Relaxed structures: Cmmm Nb5B6(010) on I4/mcm Ta2B(101)

6 cells of Nb5B6(010) on 3 of Ta2B(101), with [102] along [10-1]; the film is strained by +5.0% and −0.4% in the plane and −1.0% along its normal. The learned potential PET-MAD placed the film on the substrate, for up to three pairs of terminations. DFT then relaxed up to 6 Å on each side of the interface, with the rest of the substrate held and the rest of the film rigid, and the same atoms of each slab alone.

The interface (93 B, 60 Nb and 42 Ta atoms), relaxed in r2SCAN+rVV10:
195
Lattice="5.9922 4.5821 0 -8.2518 4.5821 0 0 0 48" pbc="T T F"
Ta -2.619 3.994 6.936
Ta 2.13 3.994 6.936
Ta -1.374 8.576 6.936
B -2.796 1.553 7.386
B 1.952 1.553 7.386
Ta -0.297 2.132 7.428
B -1.552 6.136 7.386
Ta -3.801 6.715 7.428
Ta 0.947 6.715 7.428
Ta -4.981 4.596 8.685
Ta -0.233 4.596 8.685
Ta 4.515 4.596 8.685
B 0.963 0.765 8.882
B -2.541 5.347 8.882
B 2.207 5.347 8.882
Ta -2.702 2.87 9.352
Ta 2.046 2.87 9.352
Ta -1.458 7.452 9.352
Ta -0.363 2.101 10.537
Ta -3.866 6.683 10.537
Ta 0.881 6.683 10.537
B -4.002 4.219 10.981
B 0.746 4.219 10.981
B 5.494 4.219 10.981
Ta -6.314 4.887 11.158
Ta -1.566 4.887 11.158
Ta 3.182 4.887 11.158
Ta -2.767 2.726 12.412
Ta 1.981 2.726 12.412
Ta -1.523 7.308 12.412
B -5.141 3.33 12.721
B -0.393 3.33 12.721
B 4.355 3.33 12.721
Ta -0.433 0.881 13.031
Ta -3.936 5.463 13.031
Ta 0.812 5.463 13.031
Ta 3.154 4.827 14.243
Ta -1.592 4.843 14.298
Ta -6.346 4.862 14.286
B 3.138 2.431 14.541
B -0.363 6.982 14.533
B -1.68 2.374 14.632
Ta -4.001 3.009 14.88
Ta 0.754 2.999 14.908
Ta -2.753 7.553 14.892
Ta -0.494 0.832 16.032
Ta -4.056 5.436 16.098
Ta 0.735 5.436 16.13
B 3.166 6.05 16.273
B -6.491 5.921 16.646
B -1.731 5.951 16.576
Ta -0.408 8.091 16.68
Ta 2.967 3.547 16.804
Ta -1.544 3.574 16.797
Ta -3.917 2.873 17.9
B -7.573 5.056 18.013
Ta -2.926 7.516 17.951
B -2.789 5.178 18.077
Ta 0.632 2.768 18.334
Ta 4.259 5.496 18.319
Ta -5.185 5.436 18.666
Ta -0.518 6.228 18.672
B 1.867 5.396 19.448
Nb 2.636 3.171 20.343
Nb -7.39 4.528 20.305
Nb -2.903 6.021 20.46
Nb -1.903 1.648 20.638
Nb -4.589 3.044 20.595
Nb -0.186 4.525 20.595
B 0.39 2.286 21.226
B -5.137 5.356 21.177
B -0.766 6.849 21.226
B 4.752 3.825 21.267
B 1.962 5.338 21.315
B -2.391 3.845 21.395
B 1.753 1.531 22.145
B -2.139 7.626 22.194
B -0.99 3.071 22.339
B -3.762 4.603 22.28
B 3.368 4.581 22.252
B 0.599 6.085 22.309
Nb -0.426 0.767 22.977
Nb -3.189 2.307 23.047
Nb -5.963 3.831 22.954
Nb 1.202 3.782 23.005
Nb -1.57 5.363 23.034
Nb -4.322 6.885 22.953
Nb 1.752 1.526 24.817
Nb -0.995 3.055 24.841
Nb -3.764 4.585 24.831
Nb 3.378 4.585 24.824
Nb 0.62 6.11 24.828
Nb -2.136 7.638 24.82
B -0.436 0.765 25.531
B -3.186 2.292 25.531
B -5.937 3.82 25.531
B 1.185 3.82 25.531
B -1.566 5.347 25.531
B -4.316 6.874 25.531
B -1.811 1.53 26.487
B -4.561 3.057 26.487
B 2.561 3.057 26.487
B -7.312 4.584 26.487
B -0.19 4.584 26.487
B -2.94 6.112 26.487
Nb 0.374 2.293 27.381
Nb -2.376 3.821 27.381
Nb 4.746 3.821 27.381
Nb -5.127 5.348 27.381
Nb 1.995 5.348 27.381
Nb -0.755 6.875 27.381
B -1.811 1.529 28.275
B -4.562 3.057 28.275
B 2.56 3.057 28.275
B -7.313 4.584 28.275
B -0.191 4.584 28.275
B -2.941 6.111 28.275
B -0.436 0.765 29.231
B -3.187 2.293 29.231
B -5.938 3.82 29.231
B 1.184 3.82 29.231
B -1.566 5.347 29.231
B -4.317 6.875 29.231
Nb 1.749 1.53 29.938
Nb -1.002 3.057 29.938
Nb -3.752 4.585 29.938
Nb 3.37 4.585 29.938
Nb 0.619 6.112 29.938
Nb -2.131 7.639 29.938
Nb -0.437 0.766 31.764
Nb -3.188 2.293 31.764
Nb -5.938 3.821 31.764
Nb 1.184 3.821 31.764
Nb -1.567 5.348 31.764
Nb -4.317 6.875 31.764
B 1.75 1.529 32.496
B -1.001 3.056 32.496
B -3.751 4.583 32.496
B 3.371 4.583 32.496
B 0.62 6.111 32.496
B -2.131 7.638 32.496
B 0.374 2.293 33.532
B -2.376 3.82 33.532
B 4.746 3.82 33.532
B -5.127 5.348 33.532
B 1.995 5.348 33.532
B -0.756 6.875 33.532
Nb -1.811 1.53 34.261
Nb -4.562 3.057 34.261
Nb 2.56 3.057 34.261
Nb -7.312 4.584 34.261
Nb -0.19 4.584 34.261
Nb -2.941 6.112 34.261
Nb 0.374 2.294 36.086
Nb -2.377 3.821 36.086
Nb 4.745 3.821 36.086
Nb -5.127 5.348 36.086
Nb 1.995 5.348 36.086
Nb -0.756 6.876 36.086
B -1.812 1.53 36.789
B -4.563 3.057 36.789
B 2.559 3.057 36.789
B -7.314 4.584 36.789
B -0.192 4.584 36.789
B -2.942 6.112 36.789
B -0.439 0.765 37.737
B -3.189 2.293 37.737
B -5.94 3.82 37.737
B 1.182 3.82 37.737
B -1.568 5.348 37.737
B -4.319 6.875 37.737
Nb 1.748 1.529 38.642
Nb -1.003 3.057 38.642
Nb -3.753 4.584 38.642
Nb 3.369 4.584 38.642
Nb 0.618 6.111 38.642
Nb -2.132 7.639 38.642
B -0.438 0.764 39.522
B -3.189 2.291 39.522
B -5.94 3.819 39.522
B 1.182 3.819 39.522
B -1.568 5.346 39.522
B -4.319 6.873 39.522
B -1.813 1.527 40.45
B -4.564 3.054 40.45
B 2.558 3.055 40.45
B -7.314 4.582 40.45
B -0.193 4.582 40.45
B -2.943 6.109 40.45
Nb 0.374 2.292 41.118
Nb -2.377 3.819 41.118
Nb 4.745 3.819 41.118
Nb -5.127 5.347 41.118
Nb 1.995 5.347 41.118
Nb -0.756 6.874 41.118

The strained slab of Cmmm Nb5B6(010) alone (72 B and 60 Nb atoms), relaxed in r2SCAN+rVV10:
132
Lattice="5.9922 4.5821 0 -8.2518 4.5821 0 0 0 33.6" pbc="T T F"
Nb -1.676 1.707 6.538
Nb -4.427 3.234 6.538
Nb 2.695 3.234 6.538
Nb -7.178 4.761 6.538
Nb -0.056 4.761 6.538
Nb -2.806 6.289 6.538
B 0.509 2.47 7.196
B -2.241 3.998 7.196
B 4.881 3.998 7.196
B -4.992 5.525 7.196
B 2.13 5.525 7.196
B -0.621 7.052 7.196
B 1.885 1.706 8.197
B -0.866 3.234 8.197
B -3.617 4.761 8.197
B 3.505 4.761 8.197
B 0.755 6.288 8.197
B -1.996 7.816 8.197
Nb -0.301 0.943 8.918
Nb -3.052 2.47 8.918
Nb -5.802 3.997 8.918
Nb 1.32 3.997 8.918
Nb -1.431 5.525 8.918
Nb -4.181 7.052 8.918
Nb 1.885 1.707 10.783
Nb -0.866 3.234 10.783
Nb -3.616 4.761 10.783
Nb 3.505 4.761 10.783
Nb 0.755 6.289 10.783
Nb -1.996 7.816 10.783
B -0.301 0.942 11.473
B -3.052 2.47 11.473
B -5.802 3.997 11.473
B 1.32 3.997 11.473
B -1.431 5.524 11.473
B -4.181 7.052 11.473
B -1.676 1.707 12.43
B -4.427 3.234 12.43
B 2.695 3.234 12.43
B -7.177 4.762 12.43
B -0.055 4.762 12.43
B -2.806 6.289 12.43
Nb 0.509 2.471 13.323
Nb -2.241 3.998 13.323
Nb 4.88 3.998 13.323
Nb -4.992 5.526 13.323
Nb 2.13 5.526 13.323
Nb -0.621 7.053 13.323
B -1.677 1.707 14.217
B -4.427 3.234 14.217
B 2.695 3.234 14.217
B -7.178 4.761 14.217
B -0.056 4.761 14.217
B -2.806 6.289 14.217
B -0.302 0.943 15.173
B -3.052 2.47 15.173
B -5.803 3.998 15.173
B 1.319 3.998 15.173
B -1.432 5.525 15.173
B -4.182 7.052 15.173
Nb 1.884 1.707 15.88
Nb -0.867 3.235 15.88
Nb -3.617 4.762 15.88
Nb 3.505 4.762 15.88
Nb 0.754 6.29 15.88
Nb -1.997 7.817 15.88
Nb -0.302 0.943 17.706
Nb -3.053 2.471 17.706
Nb -5.804 3.998 17.706
Nb 1.318 3.998 17.706
Nb -1.432 5.526 17.706
Nb -4.183 7.053 17.706
B 1.884 1.706 18.438
B -0.866 3.234 18.438
B -3.617 4.761 18.438
B 3.505 4.761 18.438
B 0.755 6.288 18.438
B -1.996 7.816 18.438
B 0.509 2.47 19.474
B -2.242 3.998 19.474
B 4.88 3.998 19.474
B -4.992 5.525 19.474
B 2.13 5.525 19.474
B -0.621 7.053 19.474
Nb -1.677 1.707 20.203
Nb -4.427 3.235 20.203
Nb 2.695 3.235 20.203
Nb -7.178 4.762 20.203
Nb -0.056 4.762 20.203
Nb -2.806 6.289 20.203
Nb 0.508 2.471 22.028
Nb -2.242 3.998 22.028
Nb 4.88 3.998 22.028
Nb -4.993 5.526 22.028
Nb 2.129 5.526 22.028
Nb -0.621 7.053 22.028
B -1.678 1.707 22.732
B -4.428 3.234 22.732
B 2.694 3.234 22.732
B -7.179 4.762 22.732
B -0.057 4.762 22.732
B -2.808 6.289 22.732
B -0.304 0.943 23.679
B -3.054 2.47 23.679
B -5.805 3.998 23.679
B 1.317 3.998 23.679
B -1.434 5.525 23.679
B -4.184 7.052 23.679
Nb 1.883 1.707 24.584
Nb -0.868 3.234 24.584
Nb -3.618 4.761 24.584
Nb 3.504 4.761 24.584
Nb 0.753 6.289 24.584
Nb -1.998 7.816 24.584
B -0.304 0.942 25.463
B -3.054 2.469 25.463
B -5.805 3.996 25.463
B 1.317 3.996 25.463
B -1.434 5.524 25.463
B -4.184 7.051 25.463
B -1.679 1.705 26.392
B -4.429 3.232 26.392
B 2.693 3.232 26.392
B -7.18 4.759 26.392
B -0.058 4.759 26.392
B -2.808 6.287 26.392
Nb 0.508 2.469 27.06
Nb -2.242 3.997 27.06
Nb 4.88 3.997 27.06
Nb -4.993 5.524 27.06
Nb 2.129 5.524 27.06
Nb -0.621 7.051 27.06

The interface (93 B, 60 Nb and 42 Ta atoms), relaxed in r2SCAN+rVV10:
195
Lattice="5.9922 4.5821 0 -8.2518 4.5821 0 0 0 48" pbc="T T F"
Ta -2.619 3.994 6.941
Ta 2.13 3.994 6.941
Ta -1.374 8.576 6.941
B -2.796 1.553 7.391
B 1.952 1.553 7.391
Ta -0.297 2.132 7.434
B -1.552 6.136 7.391
Ta -3.801 6.715 7.434
Ta 0.947 6.715 7.434
Ta -4.981 4.596 8.69
Ta -0.233 4.596 8.69
Ta 4.515 4.596 8.69
B 0.963 0.765 8.887
B -2.541 5.347 8.887
B 2.207 5.347 8.887
Ta -2.702 2.87 9.357
Ta 2.046 2.87 9.357
Ta -1.458 7.452 9.357
Ta -0.363 2.101 10.542
Ta -3.866 6.683 10.542
Ta 0.881 6.683 10.542
B -4.002 4.219 10.986
B 0.746 4.219 10.986
B 5.494 4.219 10.986
Ta -6.314 4.887 11.163
Ta -1.566 4.887 11.163
Ta 3.182 4.887 11.163
Ta -2.767 2.726 12.417
Ta 1.981 2.726 12.417
Ta -1.523 7.308 12.417
B -5.141 3.33 12.726
B -0.393 3.33 12.726
B 4.355 3.33 12.726
Ta -0.433 0.881 13.036
Ta -3.936 5.463 13.036
Ta 0.812 5.463 13.036
Ta 3.143 4.816 14.247
Ta -1.595 4.829 14.301
Ta -6.349 4.85 14.301
B 3.125 2.425 14.551
B -0.376 6.962 14.558
B -1.708 2.351 14.661
Ta -4.018 3.007 14.879
Ta 0.736 2.992 14.911
Ta -2.755 7.551 14.896
Ta -0.507 0.819 16.052
Ta -4.06 5.444 16.101
Ta 0.772 5.404 16.194
B 3.2 6.093 16.213
B -1.732 5.948 16.564
B -6.505 5.914 16.664
Ta -0.423 8.081 16.699
Ta 2.95 3.54 16.838
Ta -1.569 3.559 16.784
Ta -3.949 2.908 17.87
B -7.585 5.028 18.035
Ta -2.918 7.515 17.985
B -2.778 5.182 18.06
Ta 0.625 2.757 18.331
Ta 4.174 5.498 18.324
B 1.607 4.964 18.636
Ta -0.514 6.119 18.642
Ta -5.162 5.446 18.651
Nb 2.73 3.145 20.292
Nb -7.298 4.443 20.299
Nb -4.454 2.874 20.543
Nb -2.825 5.943 20.462
Nb -0.05 4.455 20.601
Nb -1.733 1.553 20.662
B -5.042 5.248 21.145
B 0.499 2.187 21.208
B 4.854 3.717 21.237
B -0.649 6.764 21.179
B -2.259 3.752 21.346
B 2.1 5.236 21.377
B 1.862 1.44 22.068
B -2.029 7.523 22.116
B -0.87 2.982 22.224
B -3.659 4.487 22.158
B 3.493 4.481 22.175
B 0.711 5.995 22.2
Nb -5.839 3.735 23.033
Nb -4.22 6.783 23.026
Nb -0.322 0.649 23.067
Nb -3.082 2.217 23.122
Nb 1.315 3.686 23.087
Nb -1.463 5.257 23.1
B -6.393 6.001 23.932
B -2.025 7.536 23.948
B -0.886 2.953 23.993
B -3.658 4.498 23.964
B 3.486 4.47 23.975
B 0.719 6.016 23.978
B 0.489 2.178 24.919
B -2.27 3.728 24.931
B 4.856 3.714 24.908
B 2.104 5.244 24.926
B -5.026 5.253 24.897
B -0.653 6.782 24.919
Nb -1.704 1.428 25.633
Nb -4.455 2.955 25.633
Nb 2.667 2.955 25.633
Nb -7.205 4.482 25.633
Nb -0.084 4.482 25.633
Nb -2.834 6.01 25.633
Nb 0.481 2.191 27.458
Nb -2.27 3.719 27.458
Nb 4.853 3.719 27.458
Nb -5.02 5.246 27.458
Nb 2.102 5.246 27.458
Nb -0.649 6.773 27.458
B -1.704 1.427 28.191
B -4.454 2.954 28.191
B 2.668 2.954 28.191
B -7.205 4.481 28.191
B -0.083 4.481 28.191
B -2.833 6.009 28.191
B -0.329 0.663 29.226
B -3.079 2.191 29.226
B -5.83 3.718 29.226
B 1.292 3.718 29.226
B -1.458 5.246 29.226
B -4.209 6.773 29.226
Nb 1.857 1.427 29.956
Nb -0.893 2.955 29.956
Nb -3.644 4.482 29.956
Nb 3.478 4.482 29.956
Nb 0.728 6.01 29.956
Nb -2.023 7.537 29.956
Nb -0.329 0.664 31.781
Nb -3.08 2.191 31.781
Nb -5.83 3.719 31.781
Nb 1.292 3.719 31.781
Nb -1.459 5.246 31.781
Nb -4.209 6.774 31.781
B 1.858 1.426 32.489
B -0.893 2.954 32.489
B -3.644 4.481 32.489
B 3.478 4.481 32.489
B 0.728 6.008 32.489
B -2.023 7.536 32.489
B 0.483 2.191 33.446
B -2.268 3.718 33.446
B 4.854 3.718 33.446
B -5.019 5.246 33.446
B 2.103 5.246 33.446
B -0.647 6.773 33.446
Nb -1.704 1.428 34.34
Nb -4.454 2.955 34.34
Nb 2.668 2.955 34.34
Nb -7.205 4.482 34.34
Nb -0.083 4.482 34.34
Nb -2.834 6.01 34.34
B 0.482 2.191 35.233
B -2.269 3.718 35.233
B 4.853 3.718 35.233
B -5.019 5.245 35.233
B 2.103 5.245 35.233
B -0.648 6.773 35.233
B 1.857 1.427 36.19
B -0.894 2.954 36.19
B -3.644 4.481 36.19
B 3.478 4.481 36.19
B 0.727 6.009 36.19
B -2.024 7.536 36.19
Nb -0.328 0.665 36.884
Nb -3.079 2.192 36.884
Nb -5.829 3.72 36.884
Nb 1.293 3.72 36.884
Nb -1.458 5.247 36.884
Nb -4.209 6.774 36.884
Nb 1.859 1.425 38.723
Nb -0.892 2.953 38.723
Nb -3.643 4.48 38.723
Nb 3.48 4.48 38.723
Nb 0.729 6.008 38.723
Nb -2.022 7.535 38.723
B -0.329 0.662 39.456
B -3.08 2.19 39.456
B -5.83 3.717 39.456
B 1.291 3.717 39.456
B -1.459 5.245 39.456
B -4.21 6.772 39.456
B -1.705 1.426 40.429
B -4.455 2.953 40.429
B 2.666 2.953 40.429
B -7.206 4.48 40.429
B -0.084 4.48 40.429
B -2.835 6.008 40.429
Nb 0.482 2.191 41.124
Nb -2.269 3.718 41.124
Nb 4.853 3.718 41.124
Nb -5.019 5.245 41.124
Nb 2.103 5.245 41.124
Nb -0.648 6.773 41.124

The strained slab of Cmmm Nb5B6(010) alone (72 B and 60 Nb atoms), relaxed in r2SCAN+rVV10:
132
Lattice="5.9922 4.5821 0 -8.2518 4.5821 0 0 0 33.6" pbc="T T F"
Nb -1.734 1.614 6.547
Nb -4.485 3.141 6.547
Nb 2.637 3.141 6.547
Nb -7.236 4.668 6.547
Nb -0.114 4.668 6.547
Nb -2.864 6.196 6.547
B 0.451 2.377 7.185
B -2.299 3.905 7.185
B 4.823 3.905 7.185
B -5.05 5.432 7.185
B 2.072 5.432 7.185
B -0.679 6.959 7.185
B 1.826 1.614 8.09
B -0.924 3.141 8.09
B -3.675 4.668 8.09
B 3.447 4.668 8.09
B 0.697 6.196 8.09
B -2.054 7.723 8.09
Nb -0.359 0.85 9.019
Nb -3.11 2.377 9.019
Nb -5.861 3.905 9.019
Nb 1.261 3.905 9.019
Nb -1.489 5.432 9.019
Nb -4.24 6.96 9.019
B 1.826 1.614 9.919
B -0.924 3.141 9.919
B -3.675 4.668 9.919
B 3.447 4.668 9.919
B 0.697 6.196 9.919
B -2.054 7.723 9.919
B 0.451 2.377 10.86
B -2.3 3.905 10.86
B 4.823 3.905 10.86
B -5.05 5.432 10.86
B 2.072 5.432 10.86
B -0.679 6.96 10.86
Nb -1.735 1.614 11.571
Nb -4.485 3.141 11.571
Nb 2.637 3.141 11.571
Nb -7.236 4.668 11.571
Nb -0.114 4.668 11.571
Nb -2.864 6.196 11.571
Nb 0.451 2.377 13.396
Nb -2.3 3.905 13.396
Nb 4.822 3.905 13.396
Nb -5.05 5.432 13.396
Nb 2.072 5.432 13.396
Nb -0.679 6.959 13.396
B -1.734 1.613 14.128
B -4.484 3.14 14.128
B 2.638 3.14 14.128
B -7.235 4.667 14.128
B -0.113 4.667 14.128
B -2.864 6.195 14.128
B -0.359 0.849 15.164
B -3.109 2.377 15.164
B -5.86 3.904 15.164
B 1.262 3.904 15.164
B -1.489 5.432 15.164
B -4.239 6.959 15.164
Nb 1.827 1.613 15.893
Nb -0.923 3.141 15.893
Nb -3.674 4.668 15.893
Nb 3.448 4.668 15.893
Nb 0.697 6.196 15.893
Nb -2.053 7.723 15.893
Nb -0.359 0.85 17.719
Nb -3.11 2.377 17.719
Nb -5.86 3.905 17.719
Nb 1.262 3.905 17.719
Nb -1.489 5.432 17.719
Nb -4.24 6.96 17.719
B 1.827 1.612 18.427
B -0.923 3.14 18.427
B -3.674 4.667 18.427
B 3.448 4.667 18.427
B 0.698 6.194 18.427
B -2.053 7.722 18.427
B 0.452 2.377 19.384
B -2.298 3.904 19.384
B 4.824 3.904 19.384
B -5.049 5.432 19.384
B 2.073 5.432 19.384
B -0.677 6.959 19.384
Nb -1.734 1.613 20.278
Nb -4.485 3.141 20.278
Nb 2.637 3.141 20.278
Nb -7.235 4.668 20.278
Nb -0.113 4.668 20.278
Nb -2.864 6.196 20.278
B 0.452 2.377 21.171
B -2.299 3.904 21.171
B 4.823 3.904 21.171
B -5.05 5.431 21.171
B 2.073 5.431 21.171
B -0.678 6.959 21.171
B 1.827 1.613 22.128
B -0.924 3.14 22.128
B -3.675 4.668 22.128
B 3.448 4.668 22.128
B 0.697 6.195 22.128
B -2.054 7.722 22.128
Nb -0.358 0.851 22.821
Nb -3.109 2.378 22.821
Nb -5.86 3.906 22.821
Nb 1.262 3.906 22.821
Nb -1.488 5.433 22.821
Nb -4.239 6.96 22.821
Nb 1.829 1.611 24.661
Nb -0.922 3.139 24.661
Nb -3.673 4.666 24.661
Nb 3.449 4.666 24.661
Nb 0.699 6.194 24.661
Nb -2.052 7.721 24.661
B -0.359 0.849 25.393
B -3.11 2.376 25.393
B -5.861 3.903 25.393
B 1.261 3.903 25.393
B -1.489 5.431 25.393
B -4.24 6.958 25.393
B -1.735 1.612 26.367
B -4.486 3.139 26.367
B 2.636 3.139 26.367
B -7.236 4.666 26.367
B -0.114 4.666 26.367
B -2.865 6.194 26.367
Nb 0.452 2.377 27.061
Nb -2.299 3.904 27.061
Nb 4.823 3.904 27.061
Nb -5.05 5.431 27.061
Nb 2.072 5.431 27.061
Nb -0.678 6.959 27.061
